Relaxed structures from a DFT study of an adatom of Zr on free-standing monolayer 2H-MoS2

They can include metastable forms and reference structures, such as a clean host or a free molecule. Learned potentials proposed many of the starting structures, and made any amorphous part.

A slab (Mo36S72Zr, charge -1, net moment 1 μB), relaxed in r2SCAN+rVV10:
109
Lattice="19.0338 0 0 -9.5169 16.4837 0 0 0 19" pbc="T T F"
S 0.001 2.038 7.46
S -1.612 4.64 7.514
S 1.612 4.64 7.514
S -3.191 7.353 7.535
S 0 7.366 7.514
S 3.191 7.353 7.534
S -1.596 10.096 7.537
S 1.596 10.096 7.537
S 0 12.83 7.545
S 3.173 1.76 7.637
S 6.329 1.827 7.579
S 9.517 1.834 7.558
S 12.705 1.827 7.579
S 15.862 1.76 7.637
S 4.764 4.562 7.565
S 7.933 4.579 7.564
S 11.101 4.579 7.564
S 14.27 4.562 7.565
S 6.362 7.335 7.574
S 9.517 7.338 7.592
S 12.672 7.335 7.574
S -4.779 10.089 7.581
S 4.78 10.089 7.581
S -3.196 12.83 7.582
S 3.197 12.83 7.582
S -1.594 15.566 7.556
S 1.594 15.566 7.556
S 7.962 10.102 7.65
S 11.073 10.102 7.651
S -6.393 12.836 7.709
S 6.394 12.836 7.709
S -4.8 15.564 7.664
S 4.801 15.564 7.665
S 9.517 12.877 7.829
S -7.915 15.505 7.786
S 7.915 15.505 7.786
Mo 0 0.235 8.973
Mo 6.372 -0.001 9.139
Mo 12.662 -0.001 9.139
Mo 4.755 2.745 9.146
Mo 7.931 2.746 9.119
Mo 11.104 2.746 9.119
Mo 14.28 2.745 9.146
Mo -1.594 2.844 9.083
Mo 1.595 2.844 9.083
Mo -3.18 5.532 9.094
Mo 0 5.545 9.069
Mo 3.181 5.532 9.094
Mo 6.346 5.492 9.118
Mo 9.517 5.49 9.126
Mo 12.689 5.492 9.118
Mo -4.756 8.244 9.117
Mo 4.757 8.244 9.117
Mo -1.587 8.262 9.083
Mo 1.588 8.262 9.083
Mo -3.163 10.987 9.122
Mo 0 10.995 9.093
Mo 3.164 10.987 9.122
Mo -1.579 13.733 9.115
Mo 1.58 13.733 9.115
Mo 0 16.48 9.107
Mo 7.932 8.233 9.159
Mo 11.103 8.233 9.159
Mo -6.327 10.958 9.191
Mo 6.328 10.958 9.191
Mo -4.728 13.713 9.203
Mo 4.729 13.713 9.203
Mo 9.517 10.973 9.269
Mo -6.326 16.443 9.298
Mo 6.327 16.443 9.298
Mo -7.878 13.687 9.395
Mo 7.878 13.688 9.395
S 0.001 1.999 10.629
S -1.587 4.657 10.641
S 1.588 4.657 10.641
S 0 7.354 10.636
S 6.356 1.84 10.688
S 9.517 1.827 10.667
S 12.678 1.84 10.689
S 3.149 1.889 10.72
S 15.885 1.889 10.72
S 4.749 4.598 10.669
S 7.928 4.573 10.675
S 11.106 4.573 10.675
S 14.285 4.598 10.669
S -3.159 7.345 10.656
S 3.159 7.345 10.656
S 6.328 7.309 10.684
S 9.517 7.299 10.702
S 12.707 7.309 10.684
S -4.713 10.038 10.701
S 4.713 10.038 10.7
S -1.569 10.07 10.656
S 1.57 10.07 10.656
S -3.115 12.795 10.705
S 0 12.811 10.663
S 3.116 12.795 10.705
S -4.633 15.558 10.749
S -1.555 15.56 10.677
S 1.556 15.56 10.677
S 4.634 15.558 10.749
S 7.902 10.019 10.762
S 11.132 10.019 10.763
S -6.226 12.699 10.803
S 6.226 12.699 10.803
S 9.517 12.751 10.903
S -7.375 15.238 11.271
S 7.375 15.237 11.271
Zr 9.517 16.235 11.54

A slab (Mo36S72Zr, charge -1, net moment 3 μB), relaxed in r2SCAN+rVV10:
109
Lattice="19.0338 0 0 -9.5169 16.4837 0 0 0 19" pbc="T T F"
S 3.166 1.824 7.336
S 6.345 1.819 7.292
S 9.524 1.82 7.294
S 12.705 1.82 7.345
S 1.576 4.58 7.331
S 4.756 4.575 7.281
S 7.935 4.572 7.269
S 11.115 4.57 7.29
S 14.295 4.569 7.343
S -3.165 7.305 7.33
S -0.009 7.308 7.327
S 3.161 7.331 7.286
S 6.343 7.326 7.265
S 9.525 7.325 7.268
S 12.702 7.325 7.294
S -4.756 10.078 7.305
S -1.59 10.07 7.311
S 1.579 10.077 7.3
S 4.75 10.08 7.284
S 7.931 10.079 7.279
S 11.111 10.078 7.289
S -6.363 12.841 7.326
S -3.182 12.826 7.313
S 0.002 12.825 7.311
S 3.18 12.838 7.323
S 6.336 12.829 7.329
S 9.522 12.831 7.331
S -4.784 15.574 7.328
S -1.589 15.564 7.306
S 1.604 15.57 7.328
S -1.584 4.518 7.422
S -7.999 15.61 7.422
S 4.808 15.597 7.415
S 7.923 15.57 7.446
S -0.01 1.833 7.462
S 15.89 1.813 7.483
Mo 7.933 2.747 8.835
Mo 3.187 5.51 8.849
Mo 6.352 5.497 8.821
Mo 9.516 5.495 8.825
Mo 4.76 8.242 8.827
Mo 7.932 8.236 8.82
Mo 11.103 8.241 8.833
Mo 6.339 10.969 8.848
Mo 3.185 0.014 8.911
Mo 11.089 2.747 8.859
Mo 1.649 2.792 8.914
Mo 4.779 2.753 8.853
Mo 14.225 2.777 8.928
Mo 0.021 5.506 8.912
Mo 12.682 5.502 8.859
Mo 15.852 5.504 8.916
Mo -4.758 8.246 8.861
Mo -1.588 8.248 8.876
Mo 1.585 8.248 8.855
Mo -6.345 10.99 8.859
Mo -3.174 10.992 8.862
Mo -0.003 10.991 8.86
Mo 3.17 10.988 8.854
Mo 9.519 10.97 8.85
Mo -4.763 13.739 8.877
Mo -1.589 13.736 8.863
Mo 1.581 13.735 8.875
Mo 4.753 13.719 8.908
Mo 7.926 13.668 8.909
Mo 11.095 13.722 8.906
Mo -3.173 16.48 8.862
Mo -0.004 16.48 8.862
Mo 3.157 16.482 8.915
Mo 18.952 0.032 9.002
Mo -1.565 2.717 9.036
Mo 6.383 16.465 9.024
S 6.364 1.838 10.402
S 9.498 1.837 10.405
S 3.246 1.854 10.447
S 1.645 4.639 10.449
S 4.787 4.596 10.393
S 7.931 4.586 10.379
S 11.08 4.59 10.4
S 3.189 7.342 10.396
S 6.35 7.323 10.374
S 9.512 7.323 10.378
S 12.674 7.339 10.403
S -3.18 7.355 10.439
S 0.011 7.356 10.435
S 7.928 10.043 10.392
S -4.761 10.077 10.414
S -1.588 10.084 10.419
S 1.586 10.074 10.41
S 4.755 10.052 10.396
S 11.104 10.053 10.4
S 6.32 12.744 10.443
S 9.534 12.749 10.444
S -6.336 12.807 10.436
S -3.171 12.819 10.42
S -0.008 12.817 10.42
S 3.152 12.798 10.433
S -4.739 15.564 10.439
S -1.59 15.568 10.417
S 1.556 15.556 10.44
S 12.62 1.842 10.454
S -1.582 4.63 10.492
S 14.231 4.631 10.456
S 4.719 15.538 10.488
S -7.928 15.563 10.47
S 15.668 1.94 10.693
S 0.224 1.997 10.698
S 7.896 15.301 10.685
Zr 17.488 0.897 11.735

A slab (Mo36S72Zr, charge -1, net moment 1 μB), relaxed in HSE06:
109
Lattice="18.902 0 0 -9.451 16.3696 0 0 0 19" pbc="T T F"
S -0.015 1.81 6.589
S 15.694 1.795 6.628
S -1.589 4.614 6.611
S -7.825 15.414 6.611
S 7.826 15.422 6.628
S 3.13 1.811 6.657
S 6.283 1.813 6.703
S 9.434 1.815 6.716
S 12.583 1.823 6.706
S 1.559 4.533 6.657
S 4.704 4.535 6.703
S 7.855 4.537 6.718
S 11.004 4.54 6.716
S 14.151 4.543 6.693
S -3.17 7.286 6.692
S -0.007 7.294 6.68
S 3.136 7.262 6.703
S 6.282 7.262 6.718
S 9.431 7.264 6.72
S 12.584 7.27 6.712
S -4.736 9.997 6.707
S -1.583 10.008 6.7
S 1.569 10.005 6.705
S 4.713 9.991 6.716
S 7.859 9.988 6.716
S 11.013 9.991 6.712
S -6.301 12.709 6.692
S -3.15 12.723 6.7
S -0.004 12.729 6.707
S 3.142 12.724 6.708
S 6.295 12.714 6.705
S 9.435 12.712 6.693
S -4.712 15.444 6.68
S 4.703 15.447 6.687
S -1.577 15.454 6.705
S 1.564 15.456 6.708
Mo -1.596 2.764 8.08
Mo -9.43 16.334 8.079
Mo 1.508 2.689 8.179
Mo 4.686 2.712 8.235
Mo 14.174 2.73 8.236
Mo 3.117 5.431 8.235
Mo -0.017 5.453 8.199
Mo 15.744 5.454 8.218
Mo -1.586 8.184 8.238
Mo 1.562 8.18 8.244
Mo -4.731 13.632 8.238
Mo 4.721 13.637 8.248
Mo 7.876 13.638 8.235
Mo 11.02 13.635 8.217
Mo -6.312 16.356 8.199
Mo -3.16 16.36 8.244
Mo 3.144 16.367 8.248
Mo 6.297 16.367 8.195
Mo 7.852 2.718 8.261
Mo 11.012 2.722 8.262
Mo 6.274 5.441 8.261
Mo 9.431 5.446 8.267
Mo 12.588 5.449 8.256
Mo 4.705 8.169 8.261
Mo 7.857 8.173 8.267
Mo 11.011 8.176 8.262
Mo 14.166 8.18 8.253
Mo -3.158 10.909 8.252
Mo -0.008 10.91 8.253
Mo 3.14 10.908 8.259
Mo 6.288 10.903 8.262
Mo 9.438 10.904 8.255
Mo 12.592 10.906 8.253
Mo -1.581 13.636 8.253
Mo 1.57 13.638 8.256
Mo -0.009 16.363 8.259
S -1.545 4.487 9.734
S -7.913 15.516 9.734
S 3.051 1.793 9.758
S 6.257 1.806 9.795
S 9.432 1.811 9.808
S 12.606 1.817 9.794
S 15.826 1.82 9.758
S 1.504 4.474 9.757
S 4.679 4.52 9.792
S 7.848 4.533 9.811
S 11.015 4.539 9.81
S 14.184 4.546 9.782
S 3.118 7.244 9.795
S -3.15 7.256 9.786
S -0.013 7.253 9.773
S 6.275 7.258 9.81
S 9.435 7.266 9.813
S 12.594 7.268 9.804
S -4.733 9.999 9.801
S -1.583 9.994 9.796
S 1.563 9.993 9.8
S 4.709 9.991 9.808
S 7.864 9.998 9.809
S 11.016 10 9.804
S -6.317 12.742 9.786
S -3.162 12.729 9.796
S -0.007 12.727 9.802
S 3.148 12.731 9.802
S 6.302 12.737 9.793
S 9.454 12.738 9.782
S -4.751 15.46 9.773
S -1.59 15.454 9.8
S 1.573 15.458 9.802
S 4.741 15.469 9.774
S 7.915 15.523 9.757
Zr -0.506 1.525 10.454
S 0.434 2.073 12.411

A slab (Mo36S72Zr, charge -1, net moment 5 μB), relaxed in HSE06:
109
Lattice="18.902 0 0 -9.451 16.3696 0 0 0 19" pbc="T T F"
S -0.001 1.814 7.172
S 3.148 1.816 7.162
S 6.3 1.818 7.154
S 9.453 1.818 7.154
S 12.605 1.816 7.162
S 15.754 1.815 7.172
S -1.575 4.543 7.161
S 1.573 4.549 7.156
S 4.724 4.548 7.154
S 7.876 4.548 7.153
S 11.028 4.548 7.154
S 14.179 4.549 7.156
S -3.149 7.276 7.155
S -0.001 7.276 7.155
S 3.148 7.277 7.156
S 6.302 7.279 7.162
S 9.45 7.278 7.162
S 12.604 7.277 7.156
S -4.728 10.006 7.161
S -1.575 10.003 7.155
S 1.579 10.006 7.161
S 4.729 10.007 7.172
S 7.876 10 7.177
S 11.023 10.007 7.171
S -6.306 12.733 7.171
S -3.15 12.729 7.156
S 0 12.729 7.156
S 3.156 12.733 7.172
S 6.313 12.738 7.225
S 9.438 12.739 7.225
S 7.877 15.446 7.226
S -7.874 15.462 7.178
S -4.729 15.46 7.162
S -1.575 15.459 7.154
S 1.58 15.459 7.162
S 4.725 15.461 7.178
Mo 0.03 0.011 8.732
Mo 3.155 0.003 8.718
Mo 6.304 0 8.702
Mo 9.448 0 8.702
Mo 12.597 0.003 8.718
Mo 15.723 0.012 8.732
Mo -1.575 2.734 8.72
Mo 1.577 2.738 8.709
Mo 4.727 2.731 8.702
Mo 7.876 2.728 8.699
Mo 11.025 2.731 8.702
Mo 14.176 2.738 8.709
Mo -3.149 5.46 8.704
Mo -0.001 5.46 8.704
Mo 3.149 5.458 8.702
Mo 6.3 5.454 8.702
Mo 9.453 5.453 8.702
Mo 12.603 5.457 8.702
Mo -4.721 8.184 8.704
Mo -1.575 8.185 8.702
Mo 1.571 8.184 8.704
Mo 4.718 8.179 8.709
Mo 7.876 8.178 8.718
Mo 11.034 8.179 8.708
Mo -6.295 10.91 8.719
Mo -3.147 10.91 8.704
Mo -0.002 10.91 8.704
Mo 3.146 10.91 8.72
Mo 6.306 10.881 8.732
Mo 9.446 10.881 8.731
Mo -4.717 13.638 8.708
Mo -1.575 13.64 8.702
Mo 1.567 13.638 8.709
Mo -7.851 13.661 8.731
Mo 4.702 13.661 8.732
Mo 7.876 13.641 8.763
S 6.303 1.82 10.247
S 9.449 1.82 10.247
S 4.725 4.548 10.249
S 7.876 4.545 10.247
S 11.028 4.548 10.249
S -1.575 15.459 10.249
S 0.011 1.842 10.267
S 3.157 1.829 10.256
S 12.596 1.829 10.256
S 15.742 1.842 10.268
S -1.575 4.557 10.256
S 1.576 4.555 10.253
S 14.177 4.556 10.253
S -3.148 7.277 10.252
S -0.002 7.277 10.252
S 3.144 7.271 10.253
S 6.295 7.265 10.255
S 9.457 7.265 10.255
S 12.609 7.271 10.253
S -4.717 9.999 10.256
S -1.575 10.001 10.252
S 1.567 9.999 10.256
S 4.711 9.983 10.267
S 7.876 9.979 10.286
S 11.041 9.983 10.266
S -6.276 12.73 10.267
S -3.143 12.728 10.253
S -0.007 12.728 10.253
S 3.126 12.73 10.267
S -7.855 15.472 10.286
S -4.714 15.46 10.255
S 1.564 15.461 10.256
S 4.706 15.472 10.286
S 6.206 12.676 10.411
S 9.546 12.676 10.412
S 7.877 15.571 10.413
Zr 7.876 13.64 11.847

A slab (Mo36S72Zr, charge -1, net moment 1 μB), relaxed in HSE06:
109
Lattice="18.902 0 0 -9.451 16.3696 0 0 0 19" pbc="T T F"
S -3.151 7.301 7.347
S 1.553 15.449 7.349
S 6.276 1.825 7.429
S 9.439 1.822 7.366
S 12.611 1.813 7.353
S 15.787 1.798 7.402
S 1.604 4.543 7.442
S 4.723 4.526 7.44
S 7.867 4.548 7.393
S 11.021 4.549 7.36
S 14.186 4.541 7.353
S -1.558 4.596 7.36
S 0.015 7.286 7.372
S 3.162 7.269 7.402
S 6.305 7.272 7.408
S 9.445 7.282 7.393
S 12.592 7.284 7.365
S -4.741 10.026 7.377
S -1.581 10.017 7.357
S 1.579 10.002 7.369
S 4.737 9.997 7.402
S 7.892 10.016 7.44
S 11.008 10.02 7.427
S -0.014 12.731 7.358
S 3.149 12.714 7.373
S 6.319 12.71 7.442
S -3.183 12.751 7.399
S 4.693 15.421 7.362
S -1.603 15.463 7.378
S 3.144 1.774 7.549
S 0.06 1.907 7.453
S -6.354 12.778 7.506
S 9.487 12.759 7.548
S 7.831 15.365 7.454
S -4.793 15.484 7.508
S -8.008 15.536 7.788
Mo 7.886 2.73 8.941
Mo 11.032 2.724 8.901
Mo 14.181 2.726 8.905
Mo -1.549 2.829 8.941
Mo -3.155 5.491 8.897
Mo 0.001 5.496 8.943
Mo 9.457 5.453 8.926
Mo 12.608 5.453 8.9
Mo -4.723 8.191 8.905
Mo -1.575 8.201 8.904
Mo 1.576 8.199 8.929
Mo 11.03 8.174 8.94
Mo -3.147 10.914 8.922
Mo -0.004 10.915 8.908
Mo 3.139 10.905 8.929
Mo -1.574 13.638 8.923
Mo 1.561 13.633 8.905
Mo 4.693 13.621 8.944
Mo 6.228 16.297 8.942
Mo -0.005 16.364 8.907
Mo 3.119 16.356 8.898
Mo 6.324 0.001 8.971
Mo 18.553 0.204 9.02
Mo 4.745 2.735 9.023
Mo 3.161 5.48 8.978
Mo 6.309 5.459 8.959
Mo 4.727 8.184 8.951
Mo 7.878 8.176 8.959
Mo -6.289 10.891 8.97
Mo 6.286 10.892 8.978
Mo 9.455 10.892 9.022
Mo -4.706 13.63 9.014
Mo 1.618 2.79 9.052
Mo 7.845 13.572 9.052
Mo 3.199 0.004 9.161
Mo 11.047 13.595 9.16
S 12.605 1.814 10.442
S 14.183 4.547 10.441
S -3.152 7.295 10.45
S 6.355 1.822 10.526
S 9.476 1.811 10.46
S 15.749 1.821 10.453
S 7.9 4.546 10.488
S 11.044 4.537 10.453
S -1.606 4.633 10.481
S 1.577 4.644 10.543
S 4.747 4.581 10.533
S -0.011 7.314 10.474
S 3.144 7.308 10.502
S 6.303 7.274 10.503
S 9.464 7.255 10.488
S 12.621 7.257 10.459
S -4.695 9.974 10.479
S -1.569 10.005 10.459
S 1.558 10.013 10.472
S 4.695 9.992 10.502
S 7.858 9.968 10.532
S 11.051 9.955 10.524
S -3.103 12.704 10.501
S 0.002 12.726 10.459
S 3.112 12.722 10.475
S 6.219 12.681 10.543
S -1.535 15.449 10.48
S 4.638 15.444 10.482
S 1.558 15.452 10.451
S 3.195 1.872 10.624
S -6.212 12.618 10.58
S 9.428 12.665 10.623
S -4.584 15.44 10.581
S -0.027 2.073 10.669
S 7.648 15.357 10.671
S -7.327 15.14 11.082
Zr -9.268 16.268 11.653

A slab (Mo36S72Zr, charge -2, net moment 2 μB), relaxed in r2SCAN+rVV10:
109
Lattice="19.0338 0 0 -9.5169 16.4837 0 0 0 19" pbc="T T F"
S 0.049 1.814 6.599
S 12.708 1.827 6.629
S 15.875 1.824 6.552
S -1.577 4.648 6.579
S 14.289 4.565 6.629
S 4.703 15.525 6.579
S 7.97 15.533 6.598
S 3.186 1.838 6.679
S 6.359 1.831 6.695
S 9.534 1.83 6.68
S 1.607 4.578 6.667
S 4.775 4.577 6.695
S 7.948 4.572 6.698
S 11.123 4.567 6.681
S -3.169 7.348 6.655
S 0.016 7.339 6.668
S 3.184 7.323 6.691
S 6.361 7.317 6.7
S 9.531 7.314 6.698
S 12.699 7.312 6.68
S -4.757 10.077 6.683
S -1.583 10.079 6.677
S 1.593 10.069 6.685
S 4.767 10.064 6.691
S 7.941 10.06 6.695
S 11.11 10.061 6.695
S -6.342 12.815 6.686
S -3.17 12.819 6.685
S -0.003 12.815 6.677
S 3.169 12.8 6.668
S 6.356 12.803 6.667
S 9.518 12.805 6.679
S -7.913 15.558 6.661
S -4.752 15.568 6.686
S -1.589 15.565 6.683
S 1.569 15.554 6.655
Mo -1.58 2.787 8.054
Mo 6.314 16.458 8.054
Mo 3.17 0.004 8.228
Mo 19.025 0.004 8.172
Mo 4.765 2.744 8.246
Mo 7.955 2.74 8.246
Mo 11.146 2.73 8.218
Mo 14.349 2.705 8.158
Mo 1.584 2.751 8.213
Mo -3.16 5.49 8.178
Mo -0.001 5.492 8.198
Mo 3.177 5.49 8.239
Mo 9.543 5.48 8.246
Mo 12.725 5.466 8.218
Mo -4.749 8.237 8.227
Mo -1.578 8.241 8.221
Mo 1.59 8.239 8.238
Mo 4.771 8.235 8.248
Mo 11.121 8.225 8.246
Mo -6.339 10.986 8.242
Mo -3.169 10.987 8.236
Mo 0.003 10.987 8.235
Mo 3.176 10.987 8.238
Mo 6.351 10.987 8.239
Mo 9.523 10.985 8.246
Mo -4.755 13.734 8.239
Mo -1.582 13.734 8.236
Mo 1.591 13.73 8.221
Mo 4.76 13.739 8.198
Mo 7.927 13.737 8.213
Mo 11.098 13.736 8.228
Mo -3.167 16.48 8.242
Mo 0.008 16.478 8.227
Mo 3.182 16.475 8.178
Mo 6.36 5.487 8.252
Mo 7.944 8.232 8.253
S -0.093 1.835 9.75
S 12.797 1.807 9.746
S -1.627 4.513 9.719
S 14.35 4.498 9.746
S 4.795 15.636 9.719
S 7.881 15.646 9.75
S 3.158 1.834 9.782
S 6.36 1.826 9.797
S 9.561 1.822 9.785
S 1.57 4.575 9.769
S 4.762 4.575 9.799
S 7.954 4.567 9.802
S 11.151 4.551 9.783
S -3.162 7.302 9.76
S -0.006 7.306 9.776
S 3.173 7.319 9.794
S 6.357 7.319 9.806
S 9.539 7.311 9.802
S 12.72 7.293 9.785
S -4.751 10.065 9.789
S -1.583 10.064 9.785
S 1.589 10.071 9.791
S 4.764 10.076 9.794
S 7.936 10.072 9.799
S 11.115 10.063 9.797
S -6.35 12.824 9.789
S -3.167 12.818 9.79
S 0.009 12.822 9.785
S 3.187 12.836 9.776
S 6.34 12.836 9.769
S 9.508 12.832 9.782
S -7.956 15.582 9.757
S -4.764 15.571 9.789
S -1.575 15.565 9.789
S 1.612 15.571 9.76
Zr 16.372 1.537 10.42
S 15.488 2.047 12.448

A slab (Mo36S72Zr, charge -2, net moment 2 μB), relaxed in r2SCAN+rVV10:
109
Lattice="19.0338 0 0 -9.5169 16.4837 0 0 0 19" pbc="T T F"
S 3.159 1.821 7.333
S 6.341 1.821 7.288
S 9.521 1.821 7.288
S 12.703 1.821 7.333
S 1.572 4.571 7.334
S 4.749 4.573 7.281
S 7.931 4.572 7.267
S 11.113 4.574 7.281
S 14.29 4.57 7.334
S -3.163 7.305 7.318
S -0.008 7.304 7.318
S 3.161 7.325 7.288
S 6.341 7.328 7.267
S 9.521 7.328 7.267
S 12.701 7.325 7.288
S -4.755 10.075 7.299
S -1.586 10.065 7.306
S 1.583 10.075 7.299
S 4.751 10.082 7.288
S 7.931 10.081 7.281
S 11.111 10.082 7.288
S -6.358 12.837 7.318
S -3.177 12.824 7.306
S 0.005 12.824 7.305
S 3.187 12.837 7.318
S 6.344 12.836 7.333
S 9.518 12.836 7.333
S -4.781 15.571 7.318
S -1.586 15.562 7.299
S 1.609 15.571 7.318
S -0.006 1.829 7.441
S 15.866 1.829 7.44
S -1.585 4.504 7.409
S -7.994 15.607 7.408
S 4.822 15.606 7.408
S 7.931 15.569 7.436
Mo 7.931 2.746 8.829
Mo 6.347 5.496 8.821
Mo 9.515 5.496 8.821
Mo 4.758 8.241 8.829
Mo 7.931 8.238 8.821
Mo 11.104 8.242 8.829
Mo 3.186 0.008 8.9
Mo 12.676 0.008 8.901
Mo 1.639 2.775 8.918
Mo 4.771 2.75 8.851
Mo 11.09 2.75 8.851
Mo 14.223 2.775 8.92
Mo 0.014 5.502 8.901
Mo 3.182 5.503 8.85
Mo 12.68 5.503 8.851
Mo 15.849 5.502 8.901
Mo -4.754 8.243 8.853
Mo -1.586 8.24 8.868
Mo 1.582 8.243 8.854
Mo -6.34 10.991 8.853
Mo -3.171 10.989 8.855
Mo -0.001 10.989 8.855
Mo 3.169 10.99 8.854
Mo 6.342 10.974 8.85
Mo 9.52 10.974 8.85
Mo -4.759 13.736 8.868
Mo -1.586 13.734 8.855
Mo 1.587 13.736 8.868
Mo 4.759 13.722 8.9
Mo 7.931 13.676 8.918
Mo 11.103 13.722 8.9
Mo -3.171 16.48 8.854
Mo -0.001 16.48 8.854
Mo 15.933 0.036 8.987
Mo 18.961 0.035 8.988
Mo 17.447 2.671 8.989
S 3.241 1.842 10.445
S 6.363 1.837 10.395
S 9.499 1.836 10.396
S 12.62 1.841 10.445
S 1.631 4.631 10.444
S 4.781 4.592 10.393
S 7.931 4.582 10.374
S 11.081 4.592 10.394
S 14.231 4.632 10.444
S -3.176 7.348 10.431
S 0.004 7.348 10.431
S 3.185 7.337 10.395
S 6.35 7.323 10.374
S 9.512 7.323 10.374
S 12.677 7.337 10.395
S 7.931 10.045 10.393
S -4.758 10.074 10.407
S -1.586 10.077 10.411
S 1.586 10.074 10.408
S 4.753 10.055 10.395
S 11.109 10.056 10.395
S -6.328 12.805 10.43
S -3.167 12.818 10.411
S -0.005 12.817 10.411
S 3.157 12.805 10.43
S 6.321 12.755 10.443
S 9.541 12.755 10.443
S -4.738 15.561 10.43
S -1.586 15.565 10.408
S 1.566 15.561 10.43
S -1.586 4.59 10.459
S -7.923 15.564 10.457
S 4.751 15.563 10.458
S 0.228 1.967 10.736
S 15.634 1.968 10.734
S 7.931 15.308 10.719
Zr 17.447 0.917 11.733

A slab (Mo36S72Zr, charge -2, net moment 2 μB), relaxed in r2SCAN+rVV10:
109
Lattice="19.0338 0 0 -9.5169 16.4837 0 0 0 19" pbc="T T F"
S 9.499 1.834 7.335
S 12.693 1.827 7.318
S -1.575 4.621 7.323
S 11.092 4.582 7.326
S 14.279 4.575 7.315
S 0.017 7.334 7.335
S 12.676 7.337 7.33
S -3.173 7.351 7.308
S -4.77 10.095 7.339
S -1.588 10.085 7.322
S 1.595 10.071 7.335
S -0.008 12.82 7.325
S 3.179 12.807 7.341
S 4.737 15.54 7.332
S -1.612 15.568 7.345
S 1.568 15.557 7.315
S 6.314 1.834 7.399
S 15.885 1.816 7.356
S 0.046 1.915 7.403
S 1.61 4.571 7.402
S 4.751 4.551 7.409
S 7.915 4.578 7.362
S 3.185 7.319 7.368
S 6.347 7.322 7.376
S 9.507 7.335 7.36
S 4.773 10.069 7.37
S 7.947 10.089 7.408
S 11.086 10.092 7.393
S -3.197 12.836 7.363
S 6.367 12.806 7.405
S 7.896 15.488 7.419
S 3.156 1.777 7.517
S -6.387 12.863 7.467
S 9.554 12.851 7.51
S -4.821 15.584 7.472
S -8.055 15.635 7.753
Mo 7.933 2.747 8.917
Mo 11.105 2.744 8.874
Mo 14.278 2.745 8.873
Mo -1.566 2.835 8.906
Mo -3.18 5.53 8.864
Mo -0.005 5.526 8.911
Mo 3.175 5.514 8.948
Mo 6.347 5.494 8.935
Mo 9.516 5.493 8.9
Mo 12.691 5.493 8.87
Mo -4.755 8.247 8.875
Mo 4.759 8.242 8.925
Mo 7.931 8.235 8.933
Mo 11.103 8.235 8.912
Mo -1.585 8.255 8.873
Mo 1.589 8.254 8.9
Mo -6.329 10.965 8.94
Mo -3.164 10.986 8.893
Mo 0.001 10.99 8.88
Mo 3.165 10.983 8.903
Mo -1.58 13.731 8.896
Mo 1.578 13.73 8.879
Mo 4.736 13.726 8.918
Mo 6.288 16.425 8.914
Mo -3.147 16.481 8.946
Mo -0.002 16.476 8.881
Mo 3.142 16.474 8.871
Mo 18.709 0.206 8.987
Mo 4.768 2.745 9
Mo 1.603 2.8 9.016
Mo 6.331 10.978 8.951
Mo 9.524 10.973 8.996
Mo -4.733 13.721 8.986
Mo 7.905 13.682 9.02
Mo -7.897 13.682 9.129
Mo -6.292 16.47 9.135
S 9.539 1.824 10.44
S 12.691 1.83 10.421
S 15.851 1.841 10.436
S 11.118 4.57 10.432
S 14.279 4.581 10.417
S -3.173 7.343 10.426
S 12.706 7.31 10.436
S -0.011 7.36 10.449
S -1.577 10.071 10.436
S 0.008 12.814 10.439
S 1.574 15.56 10.433
S 6.39 1.829 10.508
S 4.77 4.607 10.513
S 7.948 4.577 10.47
S -1.622 4.656 10.453
S 1.579 4.665 10.516
S 6.344 7.325 10.485
S 9.527 7.309 10.468
S 3.164 7.355 10.48
S -4.725 10.041 10.457
S 7.914 10.044 10.512
S 11.129 10.028 10.503
S 1.573 10.081 10.451
S 4.732 10.066 10.482
S -3.12 12.788 10.481
S 3.142 12.815 10.454
S 6.273 12.782 10.523
S -1.543 15.553 10.462
S 4.683 15.563 10.461
S 3.194 1.873 10.605
S -0.036 2.069 10.644
S -6.249 12.701 10.56
S 9.496 12.765 10.604
S -4.614 15.54 10.564
S 7.732 15.48 10.653
S -7.389 15.239 11.071
Zr -9.321 16.389 11.692
